Relaxed structures from a DFT study of the bcc Mo(110) / about 7 Å of melt-quenched MoO2 / hcp Ru(0001) junction

They can include metastable forms and reference structures, such as a clean host or a free molecule. Learned potentials proposed many of the starting structures, and made any amorphous part.

The stack (Mo88O36Ru75, net moment 1.2 μB), relaxed in r2SCAN under constraints:
199
Lattice="8.1495 0 0 1.4341 11.8579 0 0 0 40" pbc="T T F"
Mo 1.506 0.423 6.5
Mo 4.519 1.27 6.5
Mo 7.532 2.117 6.5
Mo 2.396 2.964 6.5
Mo 5.409 3.811 6.5
Mo 8.422 4.658 6.5
Mo 3.285 5.505 6.5
Mo 6.298 6.352 6.5
Mo 1.162 7.199 6.5
Mo 4.175 8.046 6.5
Mo 7.188 8.893 6.5
Mo 2.051 9.74 6.5
Mo 5.064 10.587 6.5
Mo 8.077 11.434 6.5
Mo 0 0 8.745
Mo 3.013 0.847 8.745
Mo 6.026 1.694 8.745
Mo 0.889 2.541 8.745
Mo 3.902 3.388 8.745
Mo 6.915 4.235 8.745
Mo 1.779 5.082 8.745
Mo 4.792 5.929 8.745
Mo 7.805 6.776 8.745
Mo 2.668 7.623 8.745
Mo 5.681 8.47 8.745
Mo 8.694 9.317 8.745
Mo 3.558 10.164 8.745
Mo 6.571 11.011 8.745
Mo 1.492 0.421 10.973
Mo 4.518 1.268 10.984
Mo 7.532 2.118 10.982
Mo 2.392 2.962 10.976
Mo 5.405 3.813 10.99
Mo 8.417 4.675 10.991
Mo 3.275 5.51 10.992
Mo 6.287 6.355 10.989
Mo 1.159 7.202 10.994
Mo 4.181 8.037 11.002
Mo 7.191 8.882 10.985
Mo 2.053 9.737 10.998
Mo 5.066 10.578 10.999
Mo 8.062 11.429 10.984
Mo 3.019 0.832 13.199
Mo 6.023 1.667 13.236
Mo 0.876 2.544 13.192
Mo 3.873 3.404 13.217
Mo 6.9 4.221 13.239
Mo 1.784 5.063 13.236
Mo 3.589 10.14 13.221
Mo 6.621 10.956 13.227
Mo 4.795 5.903 13.267
Mo 7.821 6.782 13.269
Mo 2.678 7.598 13.275
Mo 5.695 8.421 13.286
Mo 8.7 9.315 13.253
Mo 1.448 11.842 13.258
Mo 4.515 1.201 15.276
Mo 1.473 0.407 15.368
Mo 8.436 4.686 15.431
Mo 1.181 7.18 15.421
Mo 5.169 10.554 15.424
Mo 7.498 2.11 15.469
Mo 2.377 2.793 15.456
Mo 5.289 3.621 15.537
Mo 6.225 6.16 15.514
Mo 2.097 9.682 15.473
Mo 3.311 5.432 15.587
Mo 4.233 7.915 15.563
Mo 7.209 8.759 15.593
Mo 8.143 11.258 15.652
O 0.686 3.158 16.666
O 3.563 10.888 16.672
O 7.99 0.615 16.803
O 1.649 5.742 16.771
O 5.482 9.082 16.823
O 6.42 11.752 16.83
O 3.596 3.771 16.863
O 4.685 6.402 16.891
O 6.321 2.772 17.049
O 7.248 5.323 17.118
O 2.695 8.542 17.128
O 8.158 7.724 17.326
Mo 8.922 9.431 17.718
Mo 4.057 9.698 18.259
O 1.879 1.699 18.386
Mo 7.575 3.605 18.399
Mo 8.667 5.999 18.539
O 7.467 10.287 18.738
Mo 0.308 0.855 18.785
Mo 3.043 3.186 18.814
O 2.106 10.497 18.784
O 4.392 1.804 18.854
Mo 6.146 11.833 18.854
O 1.256 4.194 18.987
O 3.694 4.996 19.225
O 4.572 8.09 19.215
Mo 5.146 6.293 19.264
O 4.502 11.178 19.511
O 6.554 0.65 19.64
O 6.139 4.308 19.601
O 7.216 6.614 19.817
O 1.773 6.643 20.046
Mo 7.087 2.509 20.518
O 8.673 8.91 20.497
O 0.593 1.365 20.74
Mo 7.621 10.609 20.746
Mo 2.598 11.282 20.682
O 2.868 2.601 20.802
O 6.177 9.29 20.929
Mo 3.344 5.837 21.098
O 3.128 9.403 21.192
Mo 6.191 5.547 21.387
Mo 1.984 7.878 21.55
Mo 7.291 7.819 21.602
Mo 4.649 8.064 21.614
Mo 1.103 3.036 21.741
O 7.617 4.191 21.729
O 5.584 2.324 21.79
O 9.113 11.263 21.836
Mo 3.925 1.43 21.924
O 6.408 11.663 21.927
O 2.39 0.119 21.991
O 4.589 4.615 22.003
O 1.969 4.716 21.981
Ru 3.379 7.108 23.788
Ru 6.145 7.075 23.811
Ru 8.862 7.141 23.801
Ru 6.068 2.276 23.909
Ru 7.448 4.598 23.904
Ru 8.937 11.711 23.917
Ru 0.653 2.223 23.963
Ru 3.312 2.313 24.021
Ru 2.04 4.677 23.983
Ru 4.729 4.661 23.982
Ru 4.804 9.318 24.004
Ru 7.505 9.339 23.974
Ru 2.085 9.383 24.012
Ru 6.219 11.624 23.961
Ru 3.489 11.75 23.987
Ru 4.742 1.475 26.017
Ru 7.422 1.456 26.009
Ru 0.673 3.849 26.005
Ru 6.114 3.838 25.974
Ru 2.041 6.229 26.015
Ru 4.767 6.229 26.019
Ru 7.484 6.206 25.979
Ru 3.426 8.576 26.023
Ru 6.147 8.583 26.036
Ru 8.859 8.58 26.004
Ru 2.081 10.986 26.034
Ru 4.809 10.965 26.046
Ru 7.54 10.97 26.037
Ru 2.007 1.465 26.066
Ru 3.391 3.892 26.064
Ru 0.646 2.275 28.133
Ru 3.387 2.28 28.145
Ru 6.096 2.277 28.147
Ru 4.77 4.644 28.147
Ru 7.471 4.643 28.128
Ru 3.407 7.01 28.131
Ru 6.138 7.004 28.124
Ru 8.841 7.012 28.13
Ru 2.073 9.389 28.145
Ru 4.79 9.383 28.147
Ru 7.509 9.385 28.144
Ru 6.164 11.755 28.146
Ru 2.033 4.651 28.153
Ru 3.444 11.747 28.164
Ru 8.88 11.759 28.159
Ru 2.023 1.478 30.266
Ru 4.739 1.478 30.266
Ru 7.456 1.478 30.266
Ru 0.68 3.849 30.266
Ru 3.396 3.849 30.266
Ru 6.113 3.849 30.266
Ru 2.053 6.221 30.266
Ru 4.77 6.221 30.266
Ru 7.486 6.221 30.266
Ru 3.427 8.592 30.266
Ru 6.143 8.592 30.266
Ru 8.86 8.592 30.266
Ru 2.083 10.964 30.266
Ru 4.8 10.964 30.266
Ru 7.516 10.964 30.266
Ru 0.667 2.271 32.388
Ru 3.384 2.271 32.388
Ru 6.1 2.271 32.388
Ru 2.041 4.643 32.388
Ru 4.757 4.643 32.388
Ru 7.474 4.643 32.388
Ru 3.414 7.014 32.388
Ru 6.131 7.014 32.388
Ru 8.847 7.014 32.388
Ru 2.071 9.386 32.388
Ru 4.788 9.386 32.388
Ru 7.504 9.386 32.388
Ru 3.444 11.758 32.388
Ru 6.161 11.758 32.388
Ru 8.877 11.758 32.388

The stack (Mo88O36Ru75, net moment 1.3 μB), relaxed in r2SCAN under constraints:
199
Lattice="8.1495 0 0 1.4341 11.8579 0 0 0 40" pbc="T T F"
Mo 1.506 0.423 6.5
Mo 4.519 1.27 6.5
Mo 7.532 2.117 6.5
Mo 2.396 2.964 6.5
Mo 5.409 3.811 6.5
Mo 8.422 4.658 6.5
Mo 3.285 5.505 6.5
Mo 6.298 6.352 6.5
Mo 1.162 7.199 6.5
Mo 4.175 8.046 6.5
Mo 7.188 8.893 6.5
Mo 2.051 9.74 6.5
Mo 5.064 10.587 6.5
Mo 8.077 11.434 6.5
Mo 0 0 8.745
Mo 3.013 0.847 8.745
Mo 6.026 1.694 8.745
Mo 0.889 2.541 8.745
Mo 3.902 3.388 8.745
Mo 6.915 4.235 8.745
Mo 1.779 5.082 8.745
Mo 4.792 5.929 8.745
Mo 7.805 6.776 8.745
Mo 2.668 7.623 8.745
Mo 5.681 8.47 8.745
Mo 8.694 9.317 8.745
Mo 3.558 10.164 8.745
Mo 6.571 11.011 8.745
Mo 1.511 0.419 10.98
Mo 4.514 1.275 10.986
Mo 7.522 2.122 10.975
Mo 2.384 2.971 10.986
Mo 5.4 3.826 10.977
Mo 8.421 4.668 10.985
Mo 3.296 5.504 10.992
Mo 6.3 6.356 11.001
Mo 1.162 7.205 10.99
Mo 4.176 8.044 11.003
Mo 7.181 8.893 10.99
Mo 2.048 9.735 10.987
Mo 5.067 10.572 10.985
Mo 8.075 11.424 10.978
Mo 3.021 0.813 13.205
Mo 6.023 1.665 13.2
Mo 0.91 2.525 13.21
Mo 6.897 4.224 13.236
Mo 1.764 5.086 13.219
Mo 7.806 6.791 13.237
Mo 3.589 10.139 13.246
Mo 1.449 11.832 13.219
Mo 3.908 3.378 13.268
Mo 4.785 5.923 13.285
Mo 2.685 7.589 13.253
Mo 5.694 8.435 13.31
Mo 8.707 9.269 13.254
Mo 6.571 10.964 13.255
Mo 8.375 4.634 15.28
Mo 7.472 2.044 15.404
Mo 2.472 2.943 15.392
Mo 2.143 9.615 15.398
Mo 8.12 11.301 15.406
Mo 1.554 0.377 15.46
Mo 4.492 1.186 15.458
Mo 5.449 3.718 15.509
Mo 3.276 5.454 15.517
Mo 6.355 6.2 15.538
Mo 1.22 7.059 15.561
Mo 4.234 7.946 15.637
Mo 7.167 8.732 15.6
Mo 5.089 10.436 15.608
O 8.017 0.554 16.57
O 5.891 2.071 16.703
O 8.584 9.829 16.727
O 2.914 1.522 16.817
O 0.441 3.252 16.756
O 3.299 10.727 16.788
O 6.43 11.565 16.796
O 4.657 6.413 16.919
O 7.73 7.187 16.944
O 2.522 8.241 16.862
O 5.562 8.961 17.03
O 2.696 4.184 17.114
O 5.192 4.176 17.633
Mo 1.908 9.916 18.218
Mo 3.675 2.916 18.336
Mo 5.758 0.177 18.525
Mo 1.221 3.629 18.481
O 6.874 5.351 18.939
Mo 4.993 5.934 18.891
O 8.998 11.524 18.911
Mo 7.669 7.128 19.055
O 9.132 8.358 19.123
O 1.326 5.179 19.187
Mo 5.879 8.681 19.18
O 6.603 10.406 19.229
O 7.844 2.611 19.3
O 5.087 1.664 19.45
O 2.104 2.143 19.439
Mo 6.015 3.554 19.413
O 4.195 7.772 19.418
O 3.11 10.797 19.599
O 4.05 4.23 19.857
Mo 0.706 0.801 19.981
Mo 2.429 9 20.399
O 8.017 6.536 21.027
O 5.242 5.993 21.303
O 5.954 8.71 21.285
O 7.489 0.715 21.392
O 2.583 7.215 21.353
O 8.951 9.674 21.377
O 6.167 3.494 21.46
O 0.634 4.068 21.645
O 1.837 0.861 21.663
Mo 7.111 5.192 22.123
Mo 2.189 11.128 22.085
O 3.987 2.349 22.208
Mo 4.181 4.408 22.21
Mo 1.647 5.776 22.193
Mo 4.422 7.636 22.221
O 3.417 9.464 22.178
Mo 7.27 9.737 22.245
Mo 5.926 1.565 22.261
Mo 2.004 2.846 22.304
O 6.639 11.525 22.254
Ru 3.898 6.645 24.287
Ru 6.655 6.658 24.335
Ru 6.605 11.422 24.349
Ru 1.149 1.947 24.426
Ru 3.876 1.948 24.37
Ru 6.636 1.962 24.391
Ru 2.538 4.314 24.38
Ru 5.283 4.319 24.369
Ru 7.968 4.335 24.405
Ru 1.175 6.69 24.384
Ru 5.293 9.017 24.393
Ru 8.022 9.007 24.418
Ru 2.608 9.084 24.374
Ru 3.878 11.425 24.421
Ru 9.391 11.409 24.427
Ru 3.949 9.856 26.45
Ru 1.152 0.349 26.519
Ru 3.866 0.365 26.457
Ru 6.574 0.357 26.498
Ru 2.54 2.72 26.492
Ru 5.246 2.743 26.494
Ru 7.988 2.751 26.542
Ru 1.207 5.128 26.51
Ru 3.922 5.093 26.523
Ru 6.642 5.122 26.504
Ru 2.561 7.478 26.461
Ru 5.28 7.464 26.475
Ru 7.976 7.469 26.534
Ru 1.222 9.84 26.478
Ru 6.665 9.843 26.486
Ru 1.184 1.942 28.619
Ru 3.895 1.933 28.618
Ru 6.609 1.942 28.603
Ru 2.552 4.312 28.616
Ru 5.272 4.316 28.624
Ru 7.985 4.317 28.63
Ru 1.208 6.696 28.615
Ru 3.917 6.682 28.605
Ru 6.635 6.682 28.632
Ru 2.589 9.056 28.602
Ru 5.293 9.055 28.594
Ru 8.017 9.06 28.612
Ru 3.959 11.424 28.618
Ru 6.656 11.424 28.603
Ru 9.374 11.425 28.616
Ru 1.165 0.363 30.733
Ru 3.881 0.363 30.733
Ru 6.598 0.363 30.733
Ru 2.538 2.735 30.733
Ru 5.254 2.735 30.733
Ru 7.971 2.735 30.733
Ru 1.195 5.107 30.733
Ru 3.911 5.107 30.733
Ru 6.628 5.107 30.733
Ru 2.568 7.478 30.733
Ru 5.285 7.478 30.733
Ru 8.001 7.478 30.733
Ru 1.225 9.85 30.733
Ru 3.942 9.85 30.733
Ru 6.658 9.85 30.733
Ru 1.177 1.941 32.854
Ru 3.893 1.941 32.854
Ru 6.61 1.941 32.854
Ru 2.55 4.313 32.854
Ru 5.267 4.313 32.854
Ru 7.983 4.313 32.854
Ru 1.207 6.685 32.854
Ru 3.924 6.685 32.854
Ru 6.64 6.685 32.854
Ru 2.581 9.056 32.854
Ru 5.297 9.056 32.854
Ru 8.014 9.056 32.854
Ru 3.954 11.428 32.854
Ru 6.671 11.428 32.854
Ru 9.387 11.428 32.854

One of the parted halves (Mo70O10), relaxed in r2SCAN with the first 28 atoms held:
80
Lattice="8.1495 0 0 1.4341 11.8579 0 0 0 40" pbc="T T F"
Mo 1.506 0.423 6.5
Mo 4.519 1.27 6.5
Mo 7.532 2.117 6.5
Mo 2.396 2.964 6.5
Mo 5.409 3.811 6.5
Mo 8.422 4.658 6.5
Mo 3.285 5.505 6.5
Mo 6.298 6.352 6.5
Mo 1.162 7.199 6.5
Mo 4.175 8.046 6.5
Mo 7.188 8.893 6.5
Mo 2.051 9.74 6.5
Mo 5.064 10.587 6.5
Mo 8.077 11.434 6.5
Mo 0 0 8.745
Mo 3.013 0.847 8.745
Mo 6.026 1.694 8.745
Mo 0.889 2.541 8.745
Mo 3.902 3.388 8.745
Mo 6.915 4.235 8.745
Mo 1.779 5.082 8.745
Mo 4.792 5.929 8.745
Mo 7.805 6.776 8.745
Mo 2.668 7.623 8.745
Mo 5.681 8.47 8.745
Mo 8.694 9.317 8.745
Mo 3.558 10.164 8.745
Mo 6.571 11.011 8.745
Mo 1.517 0.426 11.003
Mo 4.519 1.282 10.976
Mo 7.529 2.118 11.001
Mo 2.393 2.962 10.983
Mo 5.4 3.812 10.987
Mo 8.417 4.656 10.987
Mo 3.274 5.503 10.996
Mo 6.292 6.348 10.98
Mo 1.155 7.204 10.966
Mo 4.171 8.049 10.991
Mo 7.19 8.887 10.983
Mo 2.055 9.744 10.99
Mo 5.077 10.592 10.99
Mo 8.086 11.433 10.996
Mo 1.778 5.114 13.218
Mo 7.799 6.789 13.227
Mo 2.671 7.617 13.242
Mo 5.7 8.471 13.234
Mo 8.687 9.317 13.245
Mo 6.557 11.056 13.186
Mo 8.125 0.029 13.277
Mo 2.998 0.883 13.274
Mo 6.015 1.721 13.253
Mo 0.884 2.577 13.26
Mo 3.901 3.4 13.255
Mo 6.912 4.271 13.259
Mo 4.799 5.928 13.253
Mo 3.556 10.193 13.271
Mo 7.169 9.006 15.322
Mo 8.387 4.741 15.378
Mo 4.148 8.075 15.424
Mo 2.061 9.799 15.429
Mo 1.493 0.54 15.512
Mo 4.535 1.265 15.543
Mo 7.5 2.217 15.534
Mo 2.374 3.098 15.536
Mo 5.331 3.88 15.508
Mo 3.212 5.567 15.45
Mo 5.07 10.587 15.47
Mo 8.104 11.448 15.47
Mo 6.153 6.466 15.635
Mo 1.123 7.249 15.579
O 7.106 3.876 16.633
O 7.574 7.452 16.63
O 3.728 9.583 16.621
O 3.194 0.239 16.673
O 6.213 1.114 16.689
O 1.044 2.076 16.693
O 4.01 2.869 16.689
O 4.84 5.449 16.698
O 2.768 7.116 16.659
O 1.613 11.27 16.651

One of the parted halves (Mo18O26Ru75), relaxed in r2SCAN with the first 30 atoms held:
119
Lattice="8.1495 0 0 1.4341 11.8579 0 0 0 40" pbc="T T F"
Ru 1.234 2.338 30.746
Ru 3.951 2.338 30.746
Ru 6.667 2.338 30.746
Ru 2.608 4.71 30.746
Ru 5.324 4.71 30.746
Ru 8.041 4.71 30.746
Ru 1.265 7.082 30.746
Ru 3.981 7.082 30.746
Ru 6.698 7.082 30.746
Ru 2.638 9.453 30.746
Ru 5.354 9.453 30.746
Ru 8.071 9.453 30.746
Ru 4.011 11.825 30.746
Ru 6.728 11.825 30.746
Ru 9.444 11.825 30.746
Ru 1.222 0.76 32.867
Ru 3.938 0.76 32.867
Ru 6.655 0.76 32.867
Ru 2.595 3.132 32.867
Ru 5.312 3.132 32.867
Ru 8.028 3.132 32.867
Ru 1.252 5.503 32.867
Ru 3.969 5.503 32.867
Ru 6.685 5.503 32.867
Ru 2.625 7.875 32.867
Ru 5.342 7.875 32.867
Ru 8.059 7.875 32.867
Ru 1.282 10.247 32.867
Ru 3.999 10.247 32.867
Ru 6.715 10.247 32.867
O 2.6 9.712 17.843
O 1.1 3.862 18.216
O 3.237 6.447 18.384
O 7.95 10.246 18.487
O 7.979 1.134 18.584
O 2.071 0.243 18.761
O 7.019 5.894 18.758
O 8.928 7.684 18.797
Mo 7 7.905 18.801
O 4.963 8.487 18.835
Mo 2.55 8.097 18.945
Mo 1.535 11.197 18.864
O 4.619 4.525 19.052
Mo 4.095 10.309 19.129
Mo 1.528 2.193 19.266
Mo 2.716 4.329 19.329
Mo 5.098 6.397 19.254
O 5.81 11.103 19.693
Mo 8.182 4.503 19.767
Mo 7.48 10.786 20.311
O 3.189 2.708 20.361
O 1.325 10.055 20.438
O 6.994 8.75 20.521
O 2.68 7.82 20.88
O 6.482 0.676 21
O 8.482 5.818 21.048
O 1.146 1.398 21.095
O 7.374 3.336 21.093
O 5.758 5.803 21.139
O 3.877 10.329 21.113
O 2.93 5.056 21.291
Mo 4.196 6.86 21.921
Mo 7.646 1.559 22.102
Mo 6.865 7.285 22.069
Mo 2.341 9.399 22.145
Mo 3.712 3.273 22.219
O 6.979 10.479 22.232
O 3.796 1.255 22.322
Mo 5.361 9.408 22.291
Mo 6.083 4.17 22.395
Mo 1.709 6.313 22.425
O 8.72 8.076 22.389
Mo 2.153 0.251 22.535
O 1.598 11.205 22.559
Ru 5.387 7.815 24.235
Ru 2.582 3.201 24.348
Ru 3.986 5.488 24.298
Ru 2.735 7.85 24.344
Ru 3.994 10.192 24.311
Ru 6.816 10.316 24.332
Ru 3.997 0.825 24.359
Ru 7.96 3.129 24.392
Ru 6.761 5.513 24.381
Ru 8.149 7.912 24.362
Ru 1.316 10.299 24.412
Ru 6.685 0.801 24.507
Ru 1.123 0.902 24.503
Ru 5.357 3.102 24.48
Ru 1.235 5.394 24.457
Ru 8.067 9.45 26.445
Ru 3.911 2.312 26.503
Ru 6.683 2.326 26.54
Ru 2.635 4.701 26.506
Ru 5.324 4.744 26.493
Ru 1.283 7.079 26.497
Ru 4.005 7.086 26.469
Ru 6.708 7.097 26.497
Ru 5.369 9.443 26.461
Ru 2.647 9.45 26.492
Ru 4.014 11.818 26.496
Ru 6.695 11.797 26.484
Ru 1.239 2.376 26.58
Ru 8.014 4.719 26.58
Ru 9.434 11.816 26.577
Ru 6.631 0.749 28.631
Ru 1.226 0.759 28.644
Ru 3.942 0.76 28.636
Ru 5.298 3.136 28.611
Ru 8.02 3.141 28.649
Ru 1.259 5.511 28.63
Ru 3.974 5.517 28.64
Ru 6.679 5.519 28.643
Ru 2.638 7.877 28.616
Ru 5.346 7.879 28.619
Ru 8.061 7.882 28.633
Ru 1.283 10.227 28.631
Ru 4.003 10.242 28.619
Ru 6.713 10.242 28.639
Ru 2.603 3.138 28.651

One of the parted halves (Mo18O26Ru75, net moment 0.5 μB), relaxed in r2SCAN with the first 30 atoms held:
119
Lattice="8.1495 0 0 1.4341 11.8579 0 0 0 40" pbc="T T F"
Ru 1.234 2.338 30.746
Ru 3.951 2.338 30.746
Ru 6.667 2.338 30.746
Ru 2.608 4.71 30.746
Ru 5.324 4.71 30.746
Ru 8.041 4.71 30.746
Ru 1.265 7.082 30.746
Ru 3.981 7.082 30.746
Ru 6.698 7.082 30.746
Ru 2.638 9.453 30.746
Ru 5.354 9.453 30.746
Ru 8.071 9.453 30.746
Ru 4.011 11.825 30.746
Ru 6.728 11.825 30.746
Ru 9.444 11.825 30.746
Ru 1.222 0.76 32.867
Ru 3.938 0.76 32.867
Ru 6.655 0.76 32.867
Ru 2.595 3.132 32.867
Ru 5.312 3.132 32.867
Ru 8.028 3.132 32.867
Ru 1.252 5.503 32.867
Ru 3.969 5.503 32.867
Ru 6.685 5.503 32.867
Ru 2.625 7.875 32.867
Ru 5.342 7.875 32.867
Ru 8.059 7.875 32.867
Ru 1.282 10.247 32.867
Ru 3.999 10.247 32.867
Ru 6.715 10.247 32.867
O 2.727 9.822 17.928
O 1.119 3.937 18.236
O 7.958 1.215 18.405
O 7.902 10.291 18.408
O 3.156 6.438 18.54
O 8.899 7.704 18.577
O 6.973 5.92 18.691
Mo 6.954 7.922 18.713
Mo 9.51 11.3 18.693
O 4.907 8.495 18.905
O 1.963 0.24 19.029
O 4.601 4.505 19.027
Mo 2.449 8.198 18.991
Mo 5.049 6.404 19.233
Mo 4.221 10.368 19.209
Mo 1.476 2.221 19.282
Mo 2.733 4.384 19.367
Mo 8.172 4.61 19.73
O 5.912 11.054 19.779
O 1.457 9.87 20.223
O 3.152 2.713 20.348
Mo 7.611 10.694 20.377
O 7.018 8.687 20.484
O 2.731 7.754 20.901
O 6.447 0.701 21.048
O 7.318 3.45 21.032
O 8.469 5.963 21.015
O 1.042 1.528 21.147
O 5.771 5.798 21.086
O 3.946 10.303 21.177
O 2.92 5.051 21.319
Mo 4.245 6.833 21.952
Mo 7.518 1.703 22.069
Mo 6.9 7.232 22.093
Mo 2.379 9.338 22.128
Mo 3.683 3.263 22.229
O 3.735 1.252 22.312
Mo 5.421 9.389 22.305
O 7.066 10.412 22.275
Mo 6.058 4.209 22.395
Mo 1.709 6.343 22.43
O 8.722 8.109 22.404
Mo 2.087 0.243 22.513
O 1.582 11.084 22.455
Ru 3.98 0.822 24.347
Ru 3.987 5.493 24.319
Ru 5.391 7.824 24.258
Ru 2.741 7.853 24.348
Ru 3.993 10.19 24.302
Ru 6.821 10.317 24.346
Ru 7.971 3.15 24.426
Ru 2.577 3.203 24.358
Ru 1.236 5.396 24.45
Ru 6.759 5.509 24.39
Ru 8.156 7.908 24.373
Ru 1.31 10.31 24.387
Ru 6.664 0.816 24.495
Ru 1.109 0.898 24.469
Ru 5.353 3.09 24.475
Ru 8.073 9.454 26.446
Ru 3.912 2.311 26.503
Ru 6.682 2.325 26.543
Ru 2.634 4.706 26.515
Ru 5.321 4.739 26.498
Ru 1.284 7.078 26.5
Ru 4.006 7.086 26.478
Ru 6.71 7.1 26.504
Ru 5.369 9.445 26.467
Ru 2.647 9.456 26.489
Ru 4.006 11.82 26.482
Ru 6.693 11.804 26.48
Ru 1.237 2.371 26.583
Ru 8.017 4.72 26.581
Ru 9.435 11.815 26.561
Ru 6.632 0.748 28.629
Ru 1.224 0.757 28.642
Ru 3.939 0.759 28.634
Ru 5.299 3.135 28.612
Ru 1.26 5.512 28.632
Ru 3.974 5.518 28.645
Ru 6.679 5.52 28.644
Ru 2.637 7.88 28.617
Ru 5.347 7.882 28.621
Ru 8.063 7.883 28.636
Ru 1.284 10.232 28.629
Ru 4.002 10.245 28.618
Ru 6.713 10.244 28.633
Ru 2.603 3.137 28.65
Ru 8.02 3.141 28.651

One of the parted halves (Mo70O9), relaxed in r2SCAN with the first 28 atoms held:
79
Lattice="8.1495 0 0 1.4341 11.8579 0 0 0 40" pbc="T T F"
Mo 1.506 0.423 6.5
Mo 4.519 1.27 6.5
Mo 7.532 2.117 6.5
Mo 2.396 2.964 6.5
Mo 5.409 3.811 6.5
Mo 8.422 4.658 6.5
Mo 3.285 5.505 6.5
Mo 6.298 6.352 6.5
Mo 1.162 7.199 6.5
Mo 4.175 8.046 6.5
Mo 7.188 8.893 6.5
Mo 2.051 9.74 6.5
Mo 5.064 10.587 6.5
Mo 8.077 11.434 6.5
Mo 0 0 8.745
Mo 3.013 0.847 8.745
Mo 6.026 1.694 8.745
Mo 0.889 2.541 8.745
Mo 3.902 3.388 8.745
Mo 6.915 4.235 8.745
Mo 1.779 5.082 8.745
Mo 4.792 5.929 8.745
Mo 7.805 6.776 8.745
Mo 2.668 7.623 8.745
Mo 5.681 8.47 8.745
Mo 8.694 9.317 8.745
Mo 3.558 10.164 8.745
Mo 6.571 11.011 8.745
Mo 1.515 0.428 10.995
Mo 4.521 1.277 11.004
Mo 7.54 2.105 10.983
Mo 2.393 2.966 10.985
Mo 5.417 3.809 10.999
Mo 8.421 4.659 10.995
Mo 3.285 5.496 10.978
Mo 6.293 6.364 10.988
Mo 1.167 7.191 10.985
Mo 4.178 8.045 10.986
Mo 7.198 8.894 10.972
Mo 2.056 9.751 10.988
Mo 5.076 10.579 10.983
Mo 8.078 11.446 10.98
Mo 3.017 0.821 13.235
Mo 6.923 4.204 13.213
Mo 4.805 5.913 13.249
Mo 7.816 6.76 13.231
Mo 2.663 7.595 13.225
Mo 8.704 9.304 13.189
Mo 3.56 10.143 13.241
Mo 6.589 10.979 13.248
Mo 6.033 1.653 13.279
Mo 0.897 2.523 13.26
Mo 3.906 3.375 13.263
Mo 1.78 5.037 13.264
Mo 5.687 8.458 13.269
Mo 1.445 11.835 13.277
Mo 5.403 3.756 15.449
Mo 6.28 6.174 15.439
Mo 1.171 7.213 15.373
Mo 4.245 7.996 15.45
Mo 7.257 8.816 15.444
Mo 2.145 9.606 15.443
Mo 1.521 0.345 15.469
Mo 4.545 1.181 15.452
Mo 2.439 2.827 15.533
Mo 8.419 4.673 15.483
Mo 3.282 5.512 15.542
Mo 8.159 11.235 15.511
Mo 7.572 2.138 15.554
Mo 5.101 10.58 15.557
O 8.01 0.471 16.639
O 5.848 2.229 16.634
O 1.583 5.724 16.641
O 5.661 8.916 16.629
O 0.775 3.119 16.685
O 3.755 3.906 16.656
O 4.696 6.46 16.665
O 3.39 10.625 16.672
O 6.492 11.531 16.67
